Relaxed surfaces of ErNb4Se8 (P-6m2)

Miller indices refer to the conventional cell with roughly a = 7.0 Å, c = 7.0 Å. A slab's termination, or an adsorbate's site, needn't be the most stable one. Unless it was free, the lattice is the bulk crystal's, which may come from another functional.

A (0001) slab (4 Er, 16 Nb and 32 Se atoms), relaxed in r2SCAN:
52
Lattice="6.9839 0 0 0 12.0965 0 0 0 29.6169" pbc="T T F"
Er 0 12.047 8.055
Se 1.812 1.067 9.543
Se 5.172 1.067 9.543
Se 0 4.057 9.537
Se 3.492 10.068 9.484
Se 3.492 4.074 9.582
Se 1.748 7.046 9.593
Se 5.236 7.046 9.593
Se 0 9.952 9.571
Nb 1.713 3.087 11.229
Nb 5.271 3.087 11.229
Nb 0 6.005 11.239
Nb 3.492 6.063 11.235
Nb 1.86 9.081 11.228
Nb 5.124 9.081 11.228
Nb 3.492 12.003 11.215
Nb 0 12.09 11.198
Se 1.765 1.016 12.844
Se 5.219 1.016 12.844
Se 0 10.051 12.841
Se 0 4.031 12.92
Se 3.492 4.023 12.901
Se 1.732 7.071 12.903
Se 5.252 7.071 12.903
Se 3.492 10.096 12.946
Er 3.492 6.044 14.847
Er 0 12.093 14.77
Se 1.76 1.023 16.714
Se 5.224 1.023 16.714
Se 0 4.048 16.671
Se 0 10.071 16.716
Se 3.492 10.08 16.697
Se 3.492 4.002 16.776
Se 1.727 7.064 16.773
Se 5.257 7.064 16.773
Nb 0 0.015 18.382
Nb 1.632 3.033 18.389
Nb 5.352 3.033 18.389
Nb 0 5.955 18.402
Nb 3.492 6.041 18.419
Nb 1.779 9.135 18.388
Nb 5.205 9.135 18.388
Nb 3.492 12.053 18.378
Se 1.744 0.997 20.024
Se 5.24 0.997 20.024
Se 3.492 3.904 20.046
Se 0 10.122 20.035
Se 0 4.019 20.133
Se 1.68 7.115 20.074
Se 5.304 7.115 20.074
Se 3.492 10.105 20.079
Er 3.492 5.999 21.562

A (0001) slab with H added as an adsorbate (4 Er, 1 H, 16 Nb and 32 Se atoms), relaxed in r2SCAN with the first 27 atoms held:
53
Lattice="6.9839 0 0 0 12.0965 0 0 0 29.6169" pbc="T T F"
Er 0 12.047 6.805
Se 3.492 10.068 8.234
Se 1.812 1.067 8.293
Se 5.172 1.067 8.293
Se 0 4.057 8.287
Se 3.492 4.074 8.332
Se 1.748 7.046 8.343
Se 5.236 7.046 8.343
Se 0 9.952 8.321
Nb 0 12.09 9.948
Nb 1.713 3.087 9.979
Nb 5.271 3.087 9.979
Nb 0 6.005 9.989
Nb 3.492 6.063 9.985
Nb 1.86 9.081 9.978
Nb 5.124 9.081 9.978
Nb 3.492 12.003 9.965
Se 1.765 1.016 11.594
Se 5.219 1.016 11.594
Se 0 10.051 11.591
Se 0 4.031 11.67
Se 3.492 4.023 11.651
Se 1.732 7.071 11.653
Se 5.252 7.071 11.653
Se 3.492 10.096 11.696
Er 0 12.093 13.52
Er 3.492 6.044 13.597
Se 0 4.042 15.417
Se 3.492 10.075 15.43
Se 1.759 1.022 15.471
Se 5.225 1.022 15.471
Se 3.492 4.004 15.524
Se 1.722 7.063 15.517
Se 5.262 7.063 15.517
Se 0 10.074 15.478
Nb 0 0.017 17.139
Nb 1.629 3.047 17.14
Nb 5.355 3.047 17.14
Nb 1.803 9.133 17.136
Nb 5.181 9.133 17.136
Nb 3.492 12.025 17.127
Nb 0 5.944 17.152
Nb 3.492 6.05 17.153
Se 1.754 1.005 18.765
Se 5.23 1.005 18.765
Se 3.492 3.962 18.789
Se 1.71 7.085 18.81
Se 5.274 7.085 18.81
Se 0 10.102 18.769
Se 3.492 10.099 18.839
Se 0 4.016 18.882
Er 3.492 6.013 20.562
H 3.492 6.02 22.527
